Relaxed structures: F-43m ZnS(110) on Fm-3m K2Se(111)

5 cells of ZnS(110) on 4 of K2Se(111), with [001] along [10-1]; the film is strained by +0.5% and −1.5% in the plane and +0.2% along its normal. The learned potential PET-MAD placed the film on the substrate, for up to three pairs of terminations. DFT then relaxed up to 6 Å on each side of the interface, with the rest of the substrate held and the rest of the film rigid, and the same atoms of each slab alone.

The interface (40 K, 50 S, 20 Se and 50 Zn atoms), relaxed in r2SCAN+rVV10:
160
Lattice="5.3996 0 0 0 18.7046 0 0 0 53.76" pbc="T T F"
K 2.698 1.564 6.847
K 5.398 6.24 6.847
K 2.698 10.916 6.847
K 5.398 15.592 6.847
Se 0 3.121 7.923
Se 2.7 7.797 7.923
Se 0 12.473 7.923
Se 2.7 17.149 7.923
K 0.006 0.008 9.054
K 2.705 4.685 9.054
K 0.006 9.361 9.054
K 2.705 14.037 9.054
K 0 3.117 11.242
K 2.7 7.794 11.242
K 0 12.47 11.242
K 2.7 17.146 11.242
Se 0 0 12.344
Se 2.7 4.676 12.344
Se 0 9.352 12.344
Se 2.7 14.028 12.344
K 2.7 1.559 13.446
K 0 6.235 13.446
K 2.7 10.911 13.446
K 0 15.587 13.446
K 0 0 15.65
K 2.7 4.676 15.65
K 0 9.352 15.65
K 2.7 14.028 15.65
Se 2.7 1.559 16.753
Se 0 6.235 16.753
Se 2.7 10.911 16.753
Se 0 15.587 16.753
K 0 3.117 17.855
K 2.7 7.794 17.855
K 0 12.47 17.855
K 2.7 17.146 17.855
K 2.7 1.559 20.059
K 0 6.235 20.059
K 2.7 10.911 20.059
K 0 15.587 20.059
Se 0 3.117 21.161
Se 2.7 7.794 21.161
Se 0 12.47 21.161
Se 2.7 17.146 21.161
K 2.704 4.673 22.272
K 5.383 9.362 22.271
K 2.709 14.031 22.288
K 5.386 18.702 22.305
K 5.39 3.085 24.476
K 2.654 7.836 24.469
K 0.014 12.474 24.478
K 2.672 17.181 24.518
Se 2.734 4.663 25.573
Se 5.298 9.374 25.607
Se 2.771 14.039 25.597
Se 5.294 0.039 25.7
K 0.036 6.228 26.45
K 0.102 15.582 26.641
K 2.567 1.624 26.784
K 2.575 10.931 26.757
S 0.653 2.478 29.472
S 0.657 6.224 29.542
S 0.689 9.984 29.514
S 0.669 13.708 29.512
S 0.694 17.383 29.507
Zn 4.966 0.564 29.92
Zn 4.923 4.343 30.01
Zn 4.956 8.119 30.017
Zn 4.981 11.843 30.087
Zn 4.963 15.555 30.148
Zn 1.881 2.46 31.436
S 3.29 0.602 31.497
Zn 1.909 6.216 31.477
Zn 1.89 9.959 31.48
Zn 1.903 13.696 31.463
Zn 1.899 17.446 31.468
S 3.261 4.333 31.554
S 3.275 8.095 31.551
S 3.272 11.827 31.571
S 3.26 15.568 31.61
Zn 4.599 0.608 33.442
S 0.595 2.467 33.416
S 0.589 6.211 33.429
S 0.587 9.954 33.438
S 0.595 13.694 33.431
S 0.591 17.45 33.43
Zn 4.616 4.336 33.461
Zn 4.614 8.081 33.465
Zn 4.62 11.828 33.477
Zn 4.635 15.57 33.491
S 3.272 0.603 35.348
Zn 1.906 2.473 35.349
S 3.272 4.344 35.348
Zn 1.906 6.214 35.349
S 3.272 8.085 35.348
Zn 1.906 9.955 35.349
S 3.272 11.825 35.348
Zn 1.906 13.696 35.349
S 3.272 15.566 35.348
Zn 1.906 17.437 35.349
Zn 4.606 0.603 37.252
S 0.572 2.473 37.251
Zn 4.606 4.344 37.252
S 0.572 6.214 37.251
Zn 4.606 8.085 37.252
S 0.572 9.955 37.251
Zn 4.606 11.825 37.252
S 0.572 13.696 37.251
Zn 4.606 15.566 37.252
S 0.572 17.437 37.251
S 3.272 0.603 39.155
Zn 1.906 2.473 39.155
S 3.272 4.344 39.155
Zn 1.906 6.214 39.155
S 3.272 8.085 39.155
Zn 1.906 9.955 39.155
S 3.272 11.825 39.155
Zn 1.906 13.696 39.155
S 3.272 15.566 39.155
Zn 1.906 17.437 39.155
Zn 4.606 0.603 41.059
S 0.572 2.473 41.058
Zn 4.606 4.344 41.059
S 0.572 6.214 41.058
Zn 4.606 8.085 41.059
S 0.572 9.955 41.058
Zn 4.606 11.825 41.059
S 0.572 13.696 41.058
Zn 4.606 15.566 41.059
S 0.572 17.437 41.058
Zn 1.916 2.48 42.931
Zn 1.916 6.221 42.931
Zn 1.916 9.962 42.931
Zn 1.916 13.703 42.931
Zn 1.916 17.444 42.931
S 3.289 0.61 42.98
S 3.289 4.351 42.98
S 3.289 8.091 42.98
S 3.289 11.832 42.98
S 3.289 15.573 42.98
S 0.567 2.485 44.836
S 0.567 6.226 44.836
S 0.567 9.967 44.836
S 0.567 13.707 44.836
S 0.567 17.448 44.836
Zn 4.596 0.614 44.947
Zn 4.596 4.355 44.947
Zn 4.596 8.096 44.947
Zn 4.596 11.837 44.947
Zn 4.596 15.578 44.947
Zn 2.283 2.486 46.314
Zn 2.283 6.227 46.314
Zn 2.283 9.968 46.314
Zn 2.283 13.709 46.314
Zn 2.283 17.45 46.314
S 3.362 0.615 46.891
S 3.362 4.356 46.891
S 3.362 8.097 46.891
S 3.362 11.838 46.891
S 3.362 15.579 46.891

The strained slab of F-43m ZnS(110) alone (50 S and 50 Zn atoms), relaxed in r2SCAN+rVV10:
100
Lattice="5.3996 0 0 0 18.7046 0 0 0 30.72" pbc="T T F"
S 0.649 2.478 6.671
S 0.649 6.219 6.67
S 0.649 9.959 6.67
S 0.649 13.7 6.671
S 0.648 17.441 6.672
Zn 4.971 0.608 7.249
Zn 4.97 4.349 7.248
Zn 4.971 8.089 7.248
Zn 4.971 11.83 7.249
Zn 4.971 15.571 7.249
Zn 1.883 2.475 8.616
Zn 1.882 6.216 8.617
Zn 1.883 9.956 8.617
Zn 1.883 13.698 8.617
Zn 1.883 17.439 8.617
S 3.255 0.604 8.729
S 3.255 4.346 8.729
S 3.254 8.085 8.729
S 3.255 11.827 8.729
S 3.255 15.568 8.73
Zn 4.604 0.6 10.633
S 0.577 2.47 10.586
Zn 4.604 4.341 10.632
S 0.576 6.212 10.586
Zn 4.603 8.082 10.632
S 0.577 9.951 10.586
Zn 4.604 11.823 10.633
S 0.577 13.694 10.586
Zn 4.604 15.564 10.633
S 0.577 17.434 10.586
S 3.256 0.593 12.507
Zn 1.89 2.464 12.507
S 3.256 4.334 12.507
Zn 1.89 6.205 12.507
S 3.256 8.075 12.507
Zn 1.89 9.946 12.507
S 3.256 11.816 12.507
Zn 1.89 13.687 12.507
S 3.256 15.557 12.507
Zn 1.89 17.427 12.507
Zn 4.59 0.593 14.411
S 0.556 2.464 14.41
Zn 4.59 4.334 14.411
S 0.556 6.205 14.41
Zn 4.59 8.075 14.411
S 0.556 9.946 14.41
Zn 4.59 11.816 14.411
S 0.556 13.687 14.41
Zn 4.59 15.557 14.411
S 0.556 17.427 14.41
S 3.256 0.593 16.313
Zn 1.89 2.464 16.314
S 3.256 4.334 16.313
Zn 1.89 6.205 16.314
S 3.256 8.075 16.313
Zn 1.89 9.946 16.314
S 3.256 11.816 16.313
Zn 1.89 13.687 16.314
S 3.256 15.557 16.313
Zn 1.89 17.427 16.314
Zn 4.59 0.593 18.217
S 0.556 2.464 18.217
Zn 4.59 4.334 18.217
S 0.556 6.205 18.217
Zn 4.59 8.075 18.217
S 0.556 9.946 18.217
Zn 4.59 11.816 18.217
S 0.556 13.687 18.217
Zn 4.59 15.557 18.217
S 0.556 17.427 18.217
S 3.273 0.6 20.139
Zn 1.9 2.471 20.09
S 3.273 4.341 20.139
Zn 1.9 6.212 20.09
S 3.273 8.082 20.139
Zn 1.9 9.953 20.09
S 3.273 11.823 20.139
Zn 1.9 13.694 20.09
S 3.273 15.564 20.139
Zn 1.9 17.434 20.09
S 0.551 2.475 21.995
S 0.551 6.216 21.995
S 0.551 9.957 21.995
S 0.551 13.698 21.995
S 0.551 17.439 21.995
Zn 4.58 0.605 22.106
Zn 4.58 4.346 22.106
Zn 4.58 8.087 22.106
Zn 4.58 11.828 22.106
Zn 4.58 15.568 22.106
Zn 2.267 2.477 23.472
Zn 2.267 6.218 23.472
Zn 2.267 9.959 23.472
Zn 2.267 13.7 23.472
Zn 2.267 17.441 23.472
S 3.346 0.606 24.05
S 3.346 4.346 24.05
S 3.346 8.087 24.05
S 3.346 11.828 24.05
S 3.346 15.569 24.05
